Relaxed structures from a DFT study of these cases:
- an O vacancy with added 2 H near the interface of amorphous HfO2 on amorphous InGaZnO4
- an O vacancy near the interface of amorphous HfO2 on amorphous InGaZnO4

They can include metastable forms and reference structures, such as a clean host or a free molecule. Learned potentials proposed many of the starting structures, and made any amorphous part.

A periodic cell (Ga20H2Hf40In20O159Zn20, charge +2), relaxed in r2SCAN:
261
Lattice="11 0 0 0 11 0 0 0 26.3517" pbc="T T T"
O 7.9 1.045 0.038
O 5.993 8.455 0.058
In 1.65 9.369 0.231
O 5.154 0.143 0.499
O 4.301 5.799 0.467
O 3.371 8.329 0.708
Ga 0.854 4.34 0.761
O 10.317 5.592 0.829
Zn 5.231 2.082 1.047
In 9.507 2.171 0.953
O 0.152 8.003 1.095
O 7.603 9.783 1.5
Zn 6.975 7.564 1.556
O 7.162 5.467 1.668
In 4.813 9.608 1.847
In 9.673 9.607 1.886
O 0.723 10.335 1.864
In 1.88 1.071 1.986
O 0.748 2.871 2.041
O 1.804 5.408 1.995
Zn 7.25 0.6 2.071
O 3.66 2.181 2.244
Ga 8.969 5.534 2.24
In 3.603 6.642 2.31
O 8.779 7.49 2.294
O 6.654 2.444 2.36
Ga 0.616 6.818 2.451
O 9.246 0.834 2.647
O 9.21 3.68 2.666
O 5.361 7.784 2.772
Zn 2.93 3.796 2.934
Zn 6.18 4.242 2.855
O 3.187 10.469 2.88
O 1.938 7.86 3.141
O 5.846 10.886 3.408
O 4.503 4.898 3.456
O 10.437 5.961 3.618
Ga 1.579 9.641 3.608
Zn 4.23 0.956 3.76
In 0.089 3.894 3.833
Zn 8.115 2.485 3.886
O 10.338 9.32 3.941
O 1.213 0.641 4.126
O 7.672 6.004 4.524
In 9.128 7.626 4.525
In 10.183 0.408 4.627
O 1.988 4.056 4.615
In 5.808 7.219 4.75
O 3.681 6.85 4.909
Ga 6.834 10.409 4.859
O 7.305 8.684 4.983
O 6.745 3.289 5.061
O 8.159 0.716 5.235
O 10.191 2.658 5.216
O 3.727 1.752 5.428
O 2.054 9.446 5.46
In 3.665 4.836 5.568
Ga 7.263 4.833 5.893
In 2.021 0.631 6.125
Zn 5.413 2.184 6.111
Ga 3.005 8.02 6.12
O 5.641 5.642 6.311
O 5.975 0.101 6.351
O 9.926 7.531 6.478
O 10.958 10.762 6.516
O 4.765 8.473 6.712
Zn 0.4 8.812 6.776
Ga 10.637 3.064 6.965
Ga 7.739 0.994 7.101
O 0.086 4.778 7.43
O 8.342 4.898 7.394
O 1.841 7.429 7.4
Ga 4.883 10.14 7.488
O 1 1.934 7.639
O 3.308 4.504 7.593
Ga 9.769 6.104 7.579
O 6.464 2.255 7.734
Zn 5.557 6.974 7.741
O 3.152 10.726 7.731
O 9.196 2.173 7.783
Zn 1.759 5.61 8.09
O 8.465 10.61 8.082
In 10.407 0.404 8.466
O 7.219 7.255 8.68
O 0.612 9.544 8.835
In 7.811 3.469 8.937
O 5.756 10.393 9.069
Zn 2.029 2.265 9.194
In 7.59 9.175 9.242
Ga 4.211 4.519 9.285
O 4.549 6.422 9.285
O 10.288 6.666 9.323
Ga 2.394 9.98 9.274
Zn 5.52 1.386 9.453
O 3.944 2.661 9.564
Ga 10.92 8.323 10.049
O 3.668 8.88 10.005
O 6.12 4.45 10.067
O 2.436 5.378 10.132
O 2.172 0.447 10.316
O 7.201 1.943 10.291
O 10.112 0.933 10.446
O 9.078 3.939 10.572
In 6.371 6.576 10.554
Ga 3.193 7.119 10.562
O 9.304 9.031 10.596
Ga 9.684 5.662 10.763
O 1.36 2.741 10.987
O 1.415 7.897 11.057
O 6.544 8.759 11.092
Ga 4.969 9.827 11.07
O 5.097 0.655 11.334
In 8.314 0.609 11.358
Zn 0.666 0.572 11.582
In 3.414 1.813 11.579
O 8.229 6.388 11.608
Zn 6.769 3.298 11.723
Ga 1.756 4.398 11.659
O 0.034 5.184 11.919
O 4.602 6.705 11.911
O 3.542 3.883 12.165
In 9.908 3.188 12.412
In 8.604 8.405 12.521
O 0.309 9.936 12.606
O 4.288 9.374 12.755
O 7.94 2.127 12.907
Ga 4.538 5.173 12.9
Ga 1.085 8.3 12.928
O 8.15 10.473 13.052
O 10.787 1.529 13.237
O 6.242 4.459 13.237
O 2.667 1.006 13.345
O 2.061 6.656 13.393
O 10.425 7.459 13.357
Zn 5.561 8.212 13.48
O 1.218 3.889 13.61
Zn 7.827 5.735 13.673
O 7.254 7.553 13.804
Zn 10.216 10.691 13.944
O 9.429 4.546 14.006
Hf 0.259 5.709 14.103
Zn 3.345 10.31 14.074
Hf 1.437 2.1 14.467
Hf 7.43 0.957 14.619
O 4.3 5.447 14.747
O 1.942 8.825 14.681
O 5.656 2.244 15.138
Hf 3.07 7.102 15.194
O 4.792 8.179 15.341
O 8.933 10.852 15.442
Hf 5.696 4.197 15.463
O 0.627 0.292 15.571
O 8.421 2.343 15.747
O 7.38 5.214 15.726
O 6.042 10.813 15.659
O 1.676 5.683 15.769
O 2.897 2.585 15.877
O 0.087 2.78 15.934
O 10.226 5.993 15.914
O 3.311 10.72 15.994
Hf 9.317 4.205 16.204
Hf 4.523 1.186 16.527
Hf 9.972 1.156 16.599
O 7.656 7.884 16.626
Hf 1.445 9.718 16.579
Hf 5.996 9.054 16.779
O 10.907 8.306 17.009
O 2.527 7.806 17.102
Hf 0.654 6.407 17.392
Hf 1.789 3.301 17.509
O 5.542 4.356 17.469
Hf 7.031 6.193 17.645
O 10.931 4.297 17.669
O 5.339 7.386 17.918
Hf 9.088 8.806 17.924
O 10.219 10.626 17.907
O 8.432 4.677 17.974
O 5.947 1.388 18.051
O 7.459 9.989 18.17
O 9.367 2.04 18.349
O 3.521 2.161 18.261
O 2.173 10.219 18.332
O 4.865 9.884 18.381
O 2.168 5.123 18.46
O 1.066 1.862 18.637
Hf 3.504 8.339 18.919
O 8.229 7.212 18.953
Hf 5.353 3.053 19.165
O 10.708 6.117 19.255
Hf 9.851 3.879 19.38
H 5.835 6.001 19.499
Hf 2.605 0.771 19.625
O 1.556 7.85 19.557
Hf 6.21 10.921 19.591
Hf 9.806 0.54 19.712
H 6.441 5.62 19.756
O 9.943 8.932 19.863
O 7.055 3.118 20.123
Hf 1.554 5.86 20.307
O 3.79 6.828 20.271
O 4.769 1.282 20.375
O 8.058 0.064 20.613
O 0.634 0.167 20.603
O 0.588 4.068 20.638
Hf 9.348 6.96 20.645
O 3.129 9.799 20.561
O 8.842 5 20.711
O 9.832 2.252 20.822
O 4.379 3.932 20.751
Hf 0.806 9.127 20.995
O 2.416 1.995 21.311
O 5.945 9.752 21.334
O 0.138 7.136 21.681
Hf 0.545 2.344 21.87
Hf 7.59 3.846 21.921
Hf 4.369 5.704 21.904
O 8.012 7.797 21.889
O 6.358 5.442 22.074
O 2.286 5.786 22.18
Hf 4.214 2.341 22.323
Hf 7.918 9.786 22.317
Hf 4.121 9.364 22.363
O 10.053 9.65 22.436
O 2.072 8.703 22.561
O 4.141 0.283 22.853
O 6.212 2.58 22.893
O 4.902 7.481 23.002
O 8.522 5.346 23.224
O 8.786 2.793 23.303
O 4.046 4.226 23.293
O 0.648 0.845 23.424
O 0.485 3.426 23.547
Hf 1.376 7.023 23.504
Hf 7.109 6.802 23.553
O 8.474 0.114 23.92
O 7.126 8.858 23.992
O 3.239 2.07 24.278
Hf 10.372 10.464 24.32
Hf 9.743 4.263 24.392
O 10.854 6.085 24.509
O 6.105 0.37 24.587
Hf 7.325 2.013 24.597
O 3.857 9.355 24.56
O 2.826 6.425 24.727
O 5.728 5.868 24.824
O 0.547 8.667 24.851
Hf 4.125 0.312 24.967
Hf 1.23 2.015 25.038
Hf 3.998 4.376 25.295
O 8.21 6.665 25.42
Hf 4.437 7.483 25.404
O 5.511 3.076 25.749
O 8.225 3.623 25.666
O 9.256 9.315 25.835
Hf 7.256 10.037 25.754
O 10.781 0.759 25.873
Hf 10.016 7.311 25.883
O 10.758 3.273 25.979
O 2.256 3.685 26.056
Zn 6.967 5.042 26.149
O 2.366 0.444 26.174

A periodic cell (Ga20H2Hf40In20O159Zn20, charge +2), relaxed in r2SCAN:
261
Lattice="11 0 0 0 11 0 0 0 26.3517" pbc="T T T"
O 7.937 1.1 0.025
O 6.05 8.454 0.082
In 1.691 9.371 0.256
O 5.179 0.15 0.5
O 4.362 5.788 0.454
O 3.416 8.321 0.698
Ga 0.805 4.355 0.75
O 10.309 5.605 0.821
Zn 5.226 2.1 1.05
In 9.587 2.117 0.985
O 0.181 7.997 1.118
O 7.634 9.832 1.491
Zn 6.962 7.535 1.585
O 7.157 5.461 1.669
In 4.833 9.616 1.852
In 9.68 9.592 1.904
O 0.727 10.332 1.872
In 1.882 1.072 1.984
O 0.7 2.848 2.003
O 1.805 5.4 1.982
Zn 7.257 0.632 2.07
O 3.648 2.19 2.24
Ga 8.969 5.535 2.215
In 3.624 6.637 2.277
O 8.772 7.495 2.281
O 6.645 2.452 2.368
Ga 0.641 6.818 2.479
O 9.255 0.832 2.678
O 9.208 3.686 2.664
O 5.362 7.791 2.785
Zn 2.939 3.815 2.917
Zn 6.21 4.244 2.936
O 3.195 10.475 2.869
O 1.973 7.864 3.134
O 5.849 10.892 3.404
O 4.504 4.91 3.456
O 10.436 5.965 3.613
Ga 1.599 9.644 3.613
Zn 4.235 0.966 3.755
In 0.081 3.888 3.824
Zn 8.139 2.478 3.898
O 10.342 9.305 3.949
O 1.217 0.642 4.127
O 7.657 6.011 4.521
In 9.122 7.619 4.529
In 10.188 0.396 4.641
O 1.98 4.054 4.589
In 5.793 7.231 4.768
O 3.671 6.848 4.925
Ga 6.835 10.415 4.857
O 6.739 3.311 5.031
O 7.304 8.689 4.977
O 8.16 0.721 5.239
O 10.181 2.658 5.211
O 3.725 1.767 5.417
O 2.062 9.45 5.46
In 3.652 4.834 5.562
Ga 7.259 4.842 5.896
In 2.024 0.639 6.127
Zn 5.411 2.192 6.101
Ga 3.002 8.022 6.132
O 5.966 0.11 6.341
O 5.635 5.639 6.313
O 9.923 7.529 6.479
O 10.963 10.759 6.52
O 4.767 8.48 6.705
Zn 0.396 8.81 6.785
Ga 10.628 3.067 6.962
Ga 7.731 0.995 7.105
O 0.081 4.78 7.422
O 8.342 4.898 7.388
O 1.834 7.432 7.406
Ga 4.882 10.147 7.485
O 0.995 1.939 7.629
O 3.293 4.492 7.579
Ga 9.765 6.106 7.586
O 6.461 2.267 7.716
Zn 5.558 6.979 7.736
O 3.15 10.729 7.729
O 9.191 2.175 7.783
Zn 1.751 5.608 8.093
O 8.464 10.604 8.066
In 10.402 0.403 8.467
O 7.215 7.262 8.677
O 0.608 9.543 8.834
In 7.8 3.474 8.929
O 5.758 10.406 9.058
Zn 2.013 2.274 9.193
In 7.58 9.184 9.243
Ga 4.207 4.522 9.264
O 4.524 6.431 9.256
O 10.274 6.662 9.329
Ga 2.389 9.99 9.274
Zn 5.498 1.388 9.457
O 3.929 2.666 9.565
O 6.105 4.464 10.031
Ga 10.912 8.323 10.049
O 3.66 8.896 10.014
O 2.421 5.378 10.114
O 2.148 0.458 10.307
O 7.183 1.946 10.277
O 10.1 0.931 10.44
In 6.351 6.587 10.547
Ga 3.177 7.125 10.538
O 9.037 3.949 10.589
O 9.296 9.034 10.587
Ga 9.657 5.67 10.776
O 1.329 2.749 10.979
O 1.409 7.897 11.051
O 6.532 8.763 11.087
Ga 4.958 9.822 11.097
O 5.066 0.653 11.33
In 8.304 0.625 11.359
Zn 0.65 0.56 11.587
In 3.389 1.818 11.584
Ga 1.732 4.404 11.641
O 8.204 6.407 11.612
Zn 6.787 3.317 11.701
O 0.021 5.188 11.913
O 4.575 6.722 11.869
O 3.501 3.887 12.172
In 9.905 3.188 12.417
In 8.6 8.414 12.515
O 0.28 9.916 12.597
O 4.303 9.381 12.793
O 7.928 2.134 12.9
Ga 4.503 5.202 12.857
Ga 1.074 8.289 12.928
O 8.096 10.471 13.033
O 10.752 1.502 13.223
O 6.225 4.494 13.169
O 2.604 0.983 13.321
O 10.412 7.45 13.345
O 2.052 6.651 13.389
O 1.159 3.863 13.624
Zn 5.587 8.265 13.558
Zn 7.811 5.763 13.701
O 7.274 7.586 13.843
O 9.397 4.557 13.986
Zn 10.211 10.667 13.957
Hf 0.253 5.709 14.104
Zn 3.309 10.312 14.085
Hf 1.387 2.068 14.476
Hf 7.397 0.925 14.601
O 4.289 5.461 14.697
O 1.923 8.816 14.688
O 5.619 2.19 15.046
Hf 3.071 7.107 15.197
Hf 5.687 4.167 15.347
O 4.797 8.166 15.388
O 8.906 10.823 15.42
O 0.581 0.255 15.584
O 7.345 5.169 15.743
O 6.045 10.787 15.71
O 8.373 2.308 15.752
O 1.684 5.69 15.773
O 2.861 2.545 15.86
O 0.015 2.718 15.932
O 10.223 5.987 15.897
O 3.286 10.726 15.996
Hf 9.29 4.19 16.16
Hf 4.543 1.166 16.503
Hf 9.906 1.106 16.609
Hf 1.426 9.703 16.612
O 7.652 7.793 16.764
Hf 6.032 8.987 16.848
O 2.515 7.816 17.11
O 10.88 8.284 17.07
O 5.355 4.226 17.295
Hf 0.648 6.4 17.392
Hf 1.814 3.302 17.489
O 10.975 4.319 17.585
Hf 6.961 6.03 17.812
O 8.444 4.563 17.941
O 10.197 10.589 17.941
O 5.936 1.438 18.045
O 5.297 7.376 17.983
Hf 9.056 8.697 18.05
O 7.472 9.958 18.227
O 3.504 2.2 18.276
O 2.178 10.269 18.332
O 9.312 2.011 18.393
O 4.892 9.903 18.411
O 2.184 5.098 18.474
O 1.025 1.963 18.714
Hf 3.534 8.336 18.918
Hf 5.253 3.16 19.077
O 8.187 7.087 19.088
Hf 10.047 3.836 19.326
O 10.716 6.068 19.285
H 7.721 2.539 19.4
H 6.187 5.049 19.368
O 1.559 7.849 19.559
Hf 6.219 10.989 19.599
Hf 9.861 0.505 19.737
Hf 2.62 0.769 19.674
O 9.942 8.815 19.942
O 7.058 2.671 20.107
Hf 1.616 5.889 20.313
O 3.758 6.79 20.255
O 4.684 1.256 20.361
O 8.768 4.796 20.493
O 8.114 0.038 20.62
O 0.671 0.108 20.608
O 3.174 9.782 20.558
O 0.624 4.106 20.706
O 9.876 2.243 20.824
O 4.431 3.876 20.779
Hf 9.322 6.751 20.776
Hf 0.769 9.075 21.013
O 2.402 2.008 21.36
O 5.971 9.822 21.369
O 0.174 7.071 21.72
Hf 0.546 2.407 21.926
Hf 7.662 3.807 21.869
Hf 4.457 5.71 21.854
O 8.005 7.829 21.86
O 6.44 5.372 22.143
O 2.376 5.771 22.184
Hf 4.228 2.339 22.323
Hf 7.927 9.788 22.31
Hf 4.145 9.376 22.353
O 10.076 9.636 22.476
O 2.094 8.698 22.567
O 6.266 2.539 22.828
O 4.119 0.296 22.876
O 8.794 5.471 22.865
O 4.94 7.483 22.936
O 8.823 2.888 23.272
O 4.118 4.238 23.274
O 0.64 0.875 23.445
Hf 7.217 6.789 23.531
Hf 1.463 7.002 23.49
O 0.476 3.483 23.59
O 8.498 0.148 23.92
O 7.16 8.84 24.015
O 3.25 2.118 24.313
Hf 10.397 10.466 24.329
Hf 9.684 4.435 24.414
Hf 7.388 2.013 24.549
O 6.115 0.404 24.596
O 0.007 6.088 24.576
O 3.916 9.354 24.559
O 2.912 6.397 24.73
O 5.812 5.943 24.819
O 0.589 8.686 24.874
Hf 4.128 0.327 24.97
Hf 1.202 2.056 25.045
O 8.429 6.479 25.203
Hf 3.925 4.4 25.259
Hf 4.518 7.495 25.379
O 8.125 3.713 25.527
O 5.48 3.165 25.799
O 9.258 9.294 25.82
Hf 7.267 10.064 25.76
O 10.799 0.765 25.902
Hf 10.097 7.342 25.868
O 10.682 3.301 25.957
O 2.208 3.712 26.055
O 2.379 0.443 26.177
Zn 6.738 4.883 26.229

A periodic cell (Ga20H2Hf40In20O159Zn20, charge +1, net moment 1 μB), relaxed in r2SCAN:
261
Lattice="11 0 0 0 11 0 0 0 26.3517" pbc="T T T"
O 7.915 1.071 0.01
O 6.099 8.398 0.045
In 1.732 9.351 0.253
O 5.193 0.095 0.448
O 4.377 5.757 0.44
Ga 0.851 4.361 0.72
O 3.459 8.312 0.682
In 9.553 2.181 0.929
O 10.347 5.609 0.876
Zn 5.253 2.042 1.022
O 0.237 7.981 1.102
O 7.616 9.814 1.506
Zn 7.001 7.57 1.615
O 7.191 5.476 1.701
O 0.744 10.33 1.836
In 4.844 9.618 1.852
In 9.697 9.616 1.879
In 1.882 1.075 1.955
O 0.718 2.856 1.966
O 1.844 5.395 1.963
Zn 7.291 0.627 2.083
O 3.669 2.177 2.198
O 6.677 2.455 2.312
Ga 8.996 5.546 2.272
In 3.652 6.63 2.267
O 8.826 7.513 2.262
Ga 0.667 6.8 2.471
O 9.284 0.833 2.626
O 9.228 3.683 2.661
O 5.382 7.798 2.779
O 3.196 10.475 2.845
Zn 2.97 3.805 2.895
Zn 6.22 4.227 2.915
O 1.995 7.862 3.123
O 4.524 4.909 3.431
O 5.849 10.909 3.393
O 10.467 5.967 3.632
Ga 1.598 9.64 3.601
Zn 4.221 0.964 3.744
In 0.112 3.873 3.809
Zn 8.162 2.487 3.893
O 10.38 9.319 3.927
O 1.228 0.645 4.104
O 7.7 6.029 4.503
In 9.159 7.643 4.533
In 10.201 0.405 4.625
O 2.01 4.042 4.567
In 5.815 7.243 4.768
Ga 6.843 10.427 4.843
O 3.689 6.838 4.919
O 6.749 3.327 4.997
O 7.33 8.706 4.951
O 8.169 0.737 5.214
O 10.197 2.655 5.202
O 3.728 1.764 5.407
O 2.075 9.452 5.448
In 3.686 4.816 5.55
Ga 7.287 4.852 5.87
In 2.028 0.643 6.12
Zn 5.415 2.212 6.082
Ga 3.015 8.019 6.116
O 5.978 0.119 6.328
O 5.666 5.649 6.302
O 9.94 7.55 6.488
O 10.973 10.766 6.514
O 4.784 8.482 6.69
Zn 0.417 8.824 6.795
Ga 10.634 3.074 6.957
Ga 7.738 1.006 7.09
O 0.096 4.79 7.405
O 8.354 4.91 7.377
O 1.857 7.448 7.412
Ga 4.894 10.151 7.469
O 0.996 1.943 7.637
O 3.31 4.492 7.578
Ga 9.78 6.113 7.58
O 6.461 2.277 7.7
Zn 5.566 6.978 7.734
O 3.159 10.729 7.726
O 9.192 2.187 7.778
Zn 1.769 5.612 8.064
O 8.466 10.612 8.057
In 10.4 0.415 8.467
O 7.213 7.267 8.695
In 7.788 3.496 8.915
O 0.616 9.552 8.851
O 5.756 10.405 9.054
Zn 2.017 2.272 9.197
In 7.583 9.193 9.247
Ga 4.204 4.527 9.267
O 4.514 6.446 9.255
O 10.285 6.662 9.331
Ga 2.405 9.995 9.271
Zn 5.491 1.376 9.436
O 3.931 2.662 9.579
O 6.087 4.478 10.05
O 2.425 5.362 10.121
Ga 10.921 8.32 10.054
O 3.653 8.904 10.059
O 2.162 0.457 10.317
O 7.154 1.981 10.267
O 10.065 0.938 10.453
Ga 3.169 7.12 10.541
O 9.051 3.956 10.564
In 6.336 6.596 10.555
O 9.301 9.018 10.603
Ga 9.663 5.675 10.774
O 1.324 2.727 10.997
O 1.402 7.868 11.077
O 6.533 8.76 11.11
Ga 4.953 9.809 11.144
O 5.093 0.64 11.35
In 8.231 0.602 11.319
Zn 0.631 0.561 11.557
In 3.408 1.806 11.584
Ga 1.727 4.388 11.636
O 8.199 6.386 11.628
Zn 6.725 3.316 11.701
O 0.019 5.182 11.928
O 4.556 6.721 11.881
O 3.495 3.879 12.198
In 9.853 3.169 12.384
In 8.572 8.397 12.511
O 0.321 9.93 12.61
O 7.883 2.123 12.887
Ga 4.475 5.213 12.882
Ga 1.062 8.282 12.947
O 4.309 9.383 12.854
O 8.101 10.469 13.031
O 10.723 1.512 13.234
O 6.2 4.492 13.202
O 2.634 0.977 13.333
O 2.043 6.661 13.446
O 10.404 7.445 13.372
O 1.176 3.872 13.636
Zn 5.589 8.276 13.631
Zn 7.803 5.746 13.676
O 7.269 7.57 13.867
Zn 10.154 10.656 13.895
O 9.392 4.541 13.991
Hf 0.261 5.692 14.107
Zn 3.276 10.296 14.136
Hf 1.374 2.052 14.424
Hf 7.38 0.928 14.59
O 4.281 5.485 14.73
O 1.887 8.812 14.75
O 5.61 2.213 15.079
Hf 3.051 7.129 15.261
Hf 5.68 4.189 15.37
O 8.889 10.817 15.396
O 0.607 0.27 15.55
O 4.779 8.187 15.458
O 8.393 2.31 15.708
O 6.027 10.781 15.708
O 2.83 2.497 15.847
O 7.352 5.166 15.756
O 1.694 5.664 15.836
O 10.234 5.945 15.918
O 0.05 2.749 15.959
O 3.259 10.697 16.058
Hf 9.27 4.175 16.15
Hf 4.516 1.161 16.508
Hf 9.934 1.083 16.552
Hf 1.357 9.708 16.659
O 7.603 7.806 16.816
Hf 6.004 9.038 16.914
O 10.826 8.235 17.067
O 2.458 7.781 17.177
O 5.341 4.339 17.338
Hf 1.752 3.172 17.446
Hf 0.609 6.415 17.403
O 0.034 4.314 17.717
Hf 6.922 6.05 17.837
O 10.3 10.535 17.826
O 8.428 4.552 17.936
O 5.904 1.456 17.996
O 5.244 7.377 18.019
Hf 9.034 8.678 18.09
O 9.341 1.928 18.314
O 3.492 2.234 18.266
H 3.198 5.431 18.349
O 7.529 10.023 18.266
O 2.169 10.194 18.38
O 4.928 9.981 18.47
O 1.016 1.797 18.6
O 2.301 5.122 18.554
Hf 3.563 8.465 19.015
Hf 5.313 3.155 19.106
O 8.155 7.083 19.14
Hf 9.872 3.718 19.3
O 10.631 6.148 19.303
H 6.253 5.029 19.426
Hf 6.317 0.184 19.661
Hf 9.876 0.404 19.659
Hf 2.632 0.767 19.674
O 1.677 7.757 19.705
O 9.983 8.98 19.916
O 6.919 2.507 20.161
O 4.625 1.29 20.355
Hf 1.342 5.84 20.468
O 0.652 0.143 20.649
O 0.522 4.021 20.635
O 8.715 4.724 20.551
O 4.202 7.425 20.635
O 3.096 9.892 20.601
O 8.167 0.042 20.654
O 4.387 3.989 20.734
O 9.829 2.148 20.771
Hf 9.223 6.662 20.88
Hf 0.785 9.101 21.05
O 2.35 2.059 21.294
O 6.001 9.929 21.403
Hf 7.47 3.623 21.739
O 0.124 7.031 21.748
O 7.923 7.852 21.815
Hf 0.478 2.264 21.89
Hf 4.519 5.778 21.858
O 2.422 5.895 22.118
O 6.473 5.337 22.151
Hf 4.148 2.34 22.311
Hf 4.187 9.288 22.293
Hf 7.938 9.801 22.321
O 10.113 9.583 22.508
O 2.09 8.695 22.584
O 4.065 0.255 22.824
O 6.138 2.478 22.867
O 8.899 5.661 22.863
O 5.059 7.454 23.128
O 8.671 2.942 23.22
O 4.093 4.278 23.259
O 0.645 0.836 23.436
O 0.399 3.431 23.506
Hf 7.239 6.785 23.553
Hf 1.471 7.035 23.562
O 8.532 0.157 23.911
O 7.286 8.815 24.043
O 3.229 2.102 24.244
Hf 9.673 4.421 24.336
Hf 10.388 10.453 24.357
O 6.127 0.332 24.545
O 3.936 9.317 24.521
Hf 7.297 2.03 24.583
O 0.023 6.056 24.612
O 2.922 6.396 24.724
O 5.855 5.835 24.837
Hf 4.127 0.287 24.898
O 0.603 8.648 24.882
Hf 1.206 2.067 25.02
Hf 4.019 4.364 25.254
O 8.419 6.404 25.274
Hf 4.564 7.458 25.369
O 8.203 3.655 25.581
O 5.525 3.023 25.701
Hf 7.267 10.051 25.769
O 10.789 0.807 25.883
O 10.725 3.351 25.909
Hf 10.104 7.303 25.911
O 9.29 9.288 25.871
O 2.256 3.702 26.014
O 2.382 0.434 26.121
Zn 6.936 4.986 26.224
